Relaxed crystal structures

CrP2 (C2/m), relaxed in r2SCAN:
{"group": "C2/m", "cell": {"a": 8.132, "b": 3.009, "c": 7.056, "beta": 119.46}, "sites": [["Cr", "4i", 0.1579, 0, 0.2047], ["P", "4i", 0.1446, 0, 0.5288], ["P", "4i", 0.3986, 0, 0.0962]]}
